Relaxed structures from a DFT study of the etch step (*O)2SiF2 + Cl2(g) → (*O)SiClF2 + *OCl (Cl2 breaking the Si-O back bond) on α-quartz SiO2(0001) with 9.7 geminal silanols per nm²

They can include metastable forms, forms that only their symmetry keeps from distorting, and reference structures, such as a clean host or a free molecule. Many lattices were held, and may come from another functional. Learned potentials proposed many of the starting structures, and made any amorphous part.

A slab (2 Cl, 2 F, 26 H, 82 O and 35 Si atoms), relaxed in r2SCAN+rVV10 with the first 56 atoms held:
147
Lattice="12.8783 0 0 -6.4392 11.153 0 0 0 25" pbc="T T F"
O 4.898 0.035 6
H 0.004 0.703 6.009
O 0.299 1.628 6
H 8.283 2.296 6.009
O 8.578 3.221 6
H 3.683 3.89 6.009
O 3.978 4.815 6
H -0.916 5.483 6.009
O -0.621 6.408 6
H 7.363 7.076 6.009
O 7.658 8.001 6
H 2.764 8.669 6.009
O 3.058 9.595 6
H -1.836 10.263 6.009
H 6.634 0.006 6.192
H 2.035 1.599 6.192
H 10.314 3.192 6.192
H 5.714 4.786 6.192
H 1.115 6.379 6.192
H -3.484 7.972 6.192
H 4.794 9.565 6.192
O 7.541 0.274 6.441
O 2.942 1.867 6.441
O -1.658 3.46 6.441
O 6.621 5.053 6.441
O 2.022 6.647 6.441
O -2.578 8.24 6.441
O 5.701 9.833 6.441
Si 4.106 0.968 7.098
Si -0.493 2.562 7.098
Si 7.786 4.155 7.098
Si 3.187 5.748 7.098
Si -1.413 7.341 7.098
Si 6.866 8.935 7.098
Si 2.267 10.528 7.098
O 9.677 0.513 7.697
O 5.077 2.107 7.697
O 0.478 3.7 7.697
O 8.757 5.293 7.697
O 4.157 6.887 7.697
O -0.442 8.48 7.697
O -5.042 10.073 7.697
O -0.869 1.538 8.291
O 7.41 3.131 8.291
O 2.81 4.724 8.291
O -1.789 6.317 8.291
O 6.49 7.911 8.291
O 1.891 9.504 8.291
O -2.709 11.097 8.291
Si 10.744 0.739 8.89
Si 6.144 2.333 8.89
Si 1.545 3.926 8.89
Si -3.054 5.519 8.89
Si 5.225 7.113 8.89
Si 0.625 8.706 8.89
Si -3.974 10.299 8.89
O 6.648 0.911 9.46
O 2.049 2.526 9.527
O 10.302 4.104 9.485
O 5.67 5.679 9.472
O 1.069 7.292 9.526
O -3.464 8.884 9.455
O 4.819 10.484 9.484
O 10.019 1.563 10.069
O 5.468 3.147 10.105
O 0.823 4.758 10.071
O 9.141 6.391 10.09
O 4.554 7.949 10.097
O -0.074 9.542 10.082
O -4.627 11.134 10.113
Si 1.747 1.474 10.721
Si 9.979 3.055 10.674
Si 5.391 4.65 10.686
Si 0.781 6.234 10.719
Si -3.724 7.893 10.703
Si 4.504 9.45 10.686
Si -0.104 11.038 10.663
O 4.86 0.147 11.277
O 0.268 1.669 11.332
O 8.504 3.297 11.284
O 3.917 4.793 11.33
O 3.025 9.697 11.281
O -0.649 6.428 11.445
O 7.757 8.271 11.419
O 7.42 0.095 11.838
O -1.783 3.236 11.82
O 6.522 4.929 11.807
O 1.923 6.415 11.846
O -2.568 8.129 11.801
O 2.846 1.663 11.914
O 5.598 9.66 11.859
Si 7.854 4.255 12.416
Si 2.333 10.6 12.432
Si 4.228 1.041 12.455
Si -0.471 2.564 12.463
Si 3.203 5.679 12.482
Si -1.352 7.389 12.549
Si 6.858 8.952 12.57
O 9.783 0.597 12.922
O 0.562 3.699 12.945
O 8.958 5.331 12.882
O 5.268 2.14 13.009
O 4.256 6.747 13.021
O -0.27 8.461 13.087
O -5.248 10.024 13.542
O 6.44 7.844 13.646
O 7.452 3.421 13.736
O 1.985 9.688 13.718
O -2.479 11.121 13.716
O -0.849 1.671 13.752
O 2.776 4.794 13.769
O -1.901 6.611 13.854
Si 10.733 0.821 14.228
Si -3.04 5.514 14.248
Si 6.265 2.47 14.262
Si 1.432 4.046 14.262
Si 5.18 7.089 14.305
Si 0.763 8.802 14.285
O -2.101 4.263 14.698
O 4.914 10.631 14.836
O 7.115 1.239 14.887
O 1.48 7.526 14.966
O 2.013 2.779 15.074
H 10.373 3.443 15.059
H -0.421 4.863 15.146
O 5.923 5.895 15.085
H 1.031 6.661 15.127
H 4.476 9.794 15.091
Si -5.123 9.883 15.147
H 6.74 0.379 15.164
O 0.542 5.056 15.187
H 3.306 7.83 15.231
Cl 4.125 0.631 15.254
H 8.932 1.609 15.275
O 9.9 1.746 15.286
H 1.466 2.033 15.345
H 5.586 4.994 15.275
H 7.91 6.016 15.317
O 4.262 8.035 15.27
H 4.448 3.147 15.377
O 5.395 3.343 15.351
O 0.013 9.767 15.377
O 8.864 5.899 15.466
H -0.909 9.578 15.589
Cl -3.424 8.899 15.656
F 1.287 0.189 15.757
F 6.69 9.082 15.978

A slab (2 Cl, 2 F, 26 H, 82 O and 35 Si atoms), relaxed in r2SCAN+rVV10 with the first 56 atoms held:
147
Lattice="12.8783 0 0 -6.4392 11.153 0 0 0 25" pbc="T T F"
O 4.898 0.035 6
H 0.004 0.703 6.009
O 0.299 1.628 6
H 8.283 2.296 6.009
O 8.578 3.221 6
H 3.683 3.89 6.009
O 3.978 4.815 6
H -0.916 5.483 6.009
O -0.621 6.408 6
H 7.363 7.076 6.009
O 7.658 8.001 6
H 2.764 8.669 6.009
O 3.058 9.595 6
H -1.836 10.263 6.009
H 6.634 0.006 6.192
H 2.035 1.599 6.192
H 10.314 3.192 6.192
H 5.714 4.786 6.192
H 1.115 6.379 6.192
H -3.484 7.972 6.192
H 4.794 9.565 6.192
O 7.541 0.274 6.441
O 2.942 1.867 6.441
O -1.658 3.46 6.441
O 6.621 5.053 6.441
O 2.022 6.647 6.441
O -2.578 8.24 6.441
O 5.701 9.833 6.441
Si 4.106 0.968 7.098
Si -0.493 2.562 7.098
Si 7.786 4.155 7.098
Si 3.187 5.748 7.098
Si -1.413 7.341 7.098
Si 6.866 8.935 7.098
Si 2.267 10.528 7.098
O 9.677 0.513 7.697
O 5.077 2.107 7.697
O 0.478 3.7 7.697
O 8.757 5.293 7.697
O 4.157 6.887 7.697
O -0.442 8.48 7.697
O -5.042 10.073 7.697
O -0.869 1.538 8.291
O 7.41 3.131 8.291
O 2.81 4.724 8.291
O -1.789 6.317 8.291
O 6.49 7.911 8.291
O 1.891 9.504 8.291
O -2.709 11.097 8.291
Si 10.744 0.739 8.89
Si 6.144 2.333 8.89
Si 1.545 3.926 8.89
Si -3.054 5.519 8.89
Si 5.225 7.113 8.89
Si 0.625 8.706 8.89
Si -3.974 10.299 8.89
O -3.474 8.879 9.449
O 6.647 0.911 9.462
O 2.05 2.526 9.526
O 10.303 4.106 9.492
O 5.672 5.68 9.476
O 1.072 7.288 9.513
O 4.821 10.487 9.489
O 10.021 1.568 10.07
O 5.47 3.147 10.106
O 0.812 4.754 10.067
O 9.14 6.386 10.091
O 4.554 7.952 10.094
O -0.069 9.543 10.085
O -4.621 11.133 10.116
Si 1.755 1.474 10.721
Si 9.986 3.058 10.683
Si 5.391 4.649 10.689
Si 0.769 6.233 10.703
Si -3.738 7.889 10.697
Si 4.508 9.45 10.688
Si -0.095 11.039 10.67
O 4.874 0.148 11.296
O 0.278 1.662 11.337
O 8.52 3.31 11.311
O 3.91 4.787 11.321
O 3.028 9.694 11.283
O -0.666 6.444 11.414
O 7.733 8.241 11.406
O 7.438 0.101 11.838
O -1.771 3.233 11.828
O 6.519 4.924 11.815
O 1.904 6.408 11.835
O -2.584 8.144 11.795
O 2.86 1.67 11.907
O 5.6 9.657 11.864
Si 7.858 4.271 12.435
Si 2.345 10.599 12.437
Si 4.235 1.049 12.465
Si -0.46 2.557 12.468
Si 3.19 5.68 12.464
Si -1.348 7.416 12.52
Si 6.851 8.924 12.569
O 9.805 0.584 12.932
O 8.943 5.362 12.907
O 5.279 2.141 13.024
O 0.574 3.69 12.953
O 4.237 6.761 12.983
O -0.256 8.49 13.034
O -5.22 9.963 13.533
O 6.415 7.823 13.643
O 1.99 9.687 13.722
O -2.513 11.147 13.732
O -0.836 1.671 13.763
O 7.454 3.439 13.759
O 2.777 4.813 13.766
O -1.868 6.646 13.839
Si 10.747 0.822 14.243
Si 6.279 2.468 14.275
Si 1.454 4.034 14.265
Si -3.054 5.615 14.262
Si 5.146 7.074 14.284
Si 0.764 8.787 14.256
O -2.172 4.344 14.772
O 7.148 1.235 14.877
O 1.475 7.489 14.902
O 4.917 10.635 14.877
O 2.085 2.773 15.052
H 10.304 3.502 15.075
O 5.873 5.87 15.063
H 1.021 6.634 15.094
H 4.458 9.798 15.088
Si -4.93 9.857 15.118
H 6.767 0.381 15.16
H -0.414 4.836 15.165
O 0.551 5.013 15.213
H 3.266 7.812 15.192
O 4.222 8.017 15.247
Cl 4.217 0.575 15.281
H 8.94 1.612 15.27
O 9.905 1.768 15.278
H 1.567 2.005 15.318
H 5.539 4.971 15.264
H 7.908 6.154 15.315
F -3.477 9.255 15.29
H 4.458 3.097 15.411
O 5.401 3.314 15.379
O 8.873 6.205 15.417
O 0.017 9.718 15.375
H -0.895 9.506 15.606
F 1.439 0.194 15.656
Cl 6.888 8.819 16.475

A slab (2 Cl, 2 F, 26 H, 82 O and 35 Si atoms), relaxed in r2SCAN+rVV10 with the first 56 atoms held:
147
Lattice="12.8783 0 0 -6.4392 11.153 0 0 0 25" pbc="T T F"
O 4.898 0.035 6
H 0.004 0.703 6.009
O 0.299 1.628 6
H 8.283 2.296 6.009
O 8.578 3.221 6
H 3.683 3.89 6.009
O 3.978 4.815 6
H -0.916 5.483 6.009
O -0.621 6.408 6
H 7.363 7.076 6.009
O 7.658 8.001 6
H 2.764 8.669 6.009
O 3.058 9.595 6
H -1.836 10.263 6.009
H 6.634 0.006 6.192
H 2.035 1.599 6.192
H 10.314 3.192 6.192
H 5.714 4.786 6.192
H 1.115 6.379 6.192
H -3.484 7.972 6.192
H 4.794 9.565 6.192
O 7.541 0.274 6.441
O 2.942 1.867 6.441
O -1.658 3.46 6.441
O 6.621 5.053 6.441
O 2.022 6.647 6.441
O -2.578 8.24 6.441
O 5.701 9.833 6.441
Si 4.106 0.968 7.098
Si -0.493 2.562 7.098
Si 7.786 4.155 7.098
Si 3.187 5.748 7.098
Si -1.413 7.341 7.098
Si 6.866 8.935 7.098
Si 2.267 10.528 7.098
O 9.677 0.513 7.697
O 5.077 2.107 7.697
O 0.478 3.7 7.697
O 8.757 5.293 7.697
O 4.157 6.887 7.697
O -0.442 8.48 7.697
O -5.042 10.073 7.697
O -0.869 1.538 8.291
O 7.41 3.131 8.291
O 2.81 4.724 8.291
O -1.789 6.317 8.291
O 6.49 7.911 8.291
O 1.891 9.504 8.291
O -2.709 11.097 8.291
Si 10.744 0.739 8.89
Si 6.144 2.333 8.89
Si 1.545 3.926 8.89
Si -3.054 5.519 8.89
Si 5.225 7.113 8.89
Si 0.625 8.706 8.89
Si -3.974 10.299 8.89
O 6.682 0.914 9.44
O -3.458 8.885 9.445
O 2.044 2.528 9.541
O 10.293 4.111 9.51
O 5.668 5.678 9.476
O 1.059 7.284 9.51
O 4.818 10.489 9.496
O 10.02 1.57 10.068
O 5.464 3.139 10.105
O 0.81 4.751 10.066
O 9.136 6.402 10.088
O 4.567 7.956 10.101
O -0.067 9.539 10.082
O -4.639 11.131 10.106
Si -0.093 11.042 10.637
Si 1.733 1.466 10.724
Si 9.975 3.054 10.695
Si 5.382 4.643 10.685
Si 0.76 6.229 10.701
Si -3.72 7.906 10.701
Si 4.512 9.454 10.701
O 4.852 0.172 11.184
O 0.254 1.652 11.338
O 8.504 3.287 11.321
O 3.898 4.784 11.31
O 3.028 9.689 11.294
O -0.669 6.415 11.426
O 7.784 8.334 11.437
O 7.408 0.084 11.837
O -1.785 3.225 11.845
O 6.505 4.908 11.816
O 1.899 6.419 11.825
O -2.555 8.142 11.789
O 2.823 1.623 11.931
O 5.605 9.677 11.878
Si 4.223 0.99 12.41
Si 7.828 4.235 12.449
Si 3.183 5.687 12.45
Si 2.32 10.591 12.437
Si -0.48 2.534 12.483
Si -1.349 7.389 12.533
Si 6.858 8.96 12.599
O 9.765 0.59 12.93
O 8.916 5.319 12.931
O 5.234 2.092 13.004
O 0.565 3.653 12.979
O 4.228 6.767 12.968
O -0.247 8.443 13.06
O 6.431 7.776 13.583
O -2.392 10.96 13.582
O 1.971 9.687 13.731
O -5.301 9.989 13.668
O -0.866 1.636 13.768
O 7.398 3.392 13.759
O 2.763 4.825 13.751
O -1.901 6.624 13.842
Si 10.711 0.793 14.243
Si 6.208 2.432 14.269
Si 1.453 4.042 14.27
Si -3.074 5.583 14.275
Si 5.164 7.053 14.258
Si 0.76 8.776 14.28
O -2.175 4.321 14.781
O 7.053 1.203 14.905
O 1.486 7.495 14.943
O 4.857 10.583 14.852
O 5.879 5.826 15.013
Cl 4.016 0.427 15.146
O 2.125 2.813 15.078
H 10.303 3.482 15.092
H 1.033 6.638 15.125
H 4.408 9.738 15.059
H 6.674 0.346 15.181
H -0.425 4.836 15.159
O 0.54 5.016 15.212
H 5.502 4.952 15.242
H 3.297 7.782 15.199
O 4.253 7.99 15.242
H 8.917 1.583 15.299
O 9.882 1.735 15.293
H 4.343 3.073 15.331
O 5.294 3.266 15.347
H 7.888 6.108 15.326
Si -5.153 9.727 15.259
H 1.599 2.079 15.421
O 8.851 6.154 15.44
O -0.007 9.706 15.389
F -3.714 9.13 15.51
H -0.903 9.462 15.647
F 6.769 8.69 15.956
Cl 1.018 0.22 16.425

A slab (2 Cl, 2 F, 26 H, 82 O and 35 Si atoms), relaxed in r2SCAN+rVV10 with the first 56 atoms held:
147
Lattice="12.8783 0 0 -6.4392 11.153 0 0 0 25" pbc="T T F"
O 4.898 0.035 6
H 0.004 0.703 6.009
O 0.299 1.628 6
H 8.283 2.296 6.009
O 8.578 3.222 6
H 3.683 3.89 6.009
O 3.978 4.815 6
H -0.916 5.483 6.009
O -0.621 6.408 6
H 7.363 7.076 6.009
O 7.658 8.001 6
H 2.764 8.669 6.009
O 3.058 9.595 6
H -1.836 10.263 6.009
H 6.634 0.006 6.192
H 2.035 1.599 6.192
H 10.314 3.192 6.192
H 5.714 4.786 6.192
H 1.115 6.379 6.192
H -3.484 7.972 6.192
H 4.794 9.565 6.192
O 7.541 0.274 6.441
O 2.942 1.867 6.441
O -1.658 3.46 6.441
O 6.621 5.054 6.441
O 2.022 6.647 6.441
O -2.578 8.24 6.441
O 5.701 9.833 6.441
Si 4.106 0.968 7.098
Si -0.493 2.562 7.098
Si 7.786 4.155 7.098
Si 3.186 5.748 7.098
Si -1.413 7.342 7.098
Si 6.866 8.935 7.098
Si 2.267 10.528 7.098
O 9.677 0.514 7.697
O 5.077 2.107 7.697
O 0.478 3.7 7.697
O 8.757 5.293 7.697
O 4.157 6.887 7.697
O -0.442 8.48 7.697
O -5.042 10.073 7.697
O -0.869 1.538 8.291
O 7.41 3.131 8.291
O 2.81 4.724 8.291
O -1.789 6.317 8.291
O 6.49 7.911 8.291
O 1.891 9.504 8.291
O -2.709 11.097 8.291
Si 10.744 0.739 8.89
Si 6.144 2.333 8.89
Si 1.545 3.926 8.89
Si -3.054 5.519 8.89
Si 5.224 7.113 8.89
Si 0.625 8.706 8.89
Si -3.974 10.299 8.89
O -3.479 8.871 9.44
O 6.549 0.908 9.526
O 10.3 4.087 9.456
O 5.702 5.691 9.457
O 1.089 7.291 9.49
O 4.821 10.471 9.451
O 2.021 2.535 9.58
O 10.064 1.569 10.1
O 5.481 3.183 10.094
O 0.844 4.778 10.078
O 9.18 6.343 10.11
O 4.524 7.94 10.084
O -0.067 9.543 10.097
O -4.644 11.139 10.093
Si 10.047 3.074 10.69
Si 5.455 4.678 10.688
Si 0.819 6.26 10.705
Si -3.722 7.852 10.665
Si 4.507 9.445 10.656
Si -0.123 11.021 10.744
Si 1.751 1.455 10.764
O 7.677 8.03 11.287
O 3.054 9.728 11.282
O 0.29 1.633 11.44
O 8.61 3.319 11.388
O 4.007 4.879 11.377
O -0.608 6.479 11.433
O 4.901 0.028 11.531
O 7.48 0.129 11.834
O -1.665 3.322 11.777
O 6.623 4.976 11.765
O 1.986 6.499 11.799
O -2.587 8.147 11.769
O 5.632 9.625 11.8
O 2.867 1.598 11.941
Si 6.941 8.914 12.402
Si 2.378 10.627 12.44
Si -0.425 2.614 12.519
Si 7.921 4.319 12.46
Si 3.285 5.828 12.467
Si -1.316 7.479 12.498
Si 4.215 1.025 12.608
O -4.782 10.027 12.811
O 5.261 2.215 12.944
O 9.839 0.6 12.962
O 0.69 3.682 12.994
O 8.999 5.405 12.961
O 4.337 6.93 12.98
O -0.217 8.568 12.975
O 6.554 8.095 13.723
O 2.023 9.693 13.706
O 7.41 3.534 13.775
O 2.825 4.998 13.776
O -1.816 6.754 13.845
O -0.969 1.886 13.858
Cl -5.528 10.976 13.99
O 3.932 0.341 14.079
Si 6.199 2.576 14.22
Si 0.771 8.827 14.231
Si 10.599 1.045 14.331
Si 1.554 4.142 14.28
Si -3.005 5.744 14.303
Si 5.271 7.274 14.264
O 7.023 1.317 14.833
O -2.119 4.507 14.878
O 5.957 6.021 15.009
O 1.442 7.56 14.969
H 6.643 0.472 15.128
O 2.321 2.952 15.085
H 10.304 3.665 15.118
H 1.003 6.692 15.129
H 8.742 1.891 15.223
O 9.689 2.116 15.159
H -0.384 4.853 15.163
O 0.585 5.035 15.239
H 5.557 5.15 15.197
O 4.395 8.244 15.242
H 4.531 10.046 15.161
H 4.311 3.226 15.277
O 5.271 3.389 15.294
H 7.952 6.336 15.297
H 3.444 8.04 15.268
O -0.063 9.76 15.292
O 4.567 11.007 15.316
O 8.912 6.374 15.426
H 1.844 2.319 15.632
F -3.035 9.5 15.639
Si -2.852 11.052 15.579
F 2.284 0.559 16.208
H -0.078 9.482 16.212
Cl 4.909 0.502 17
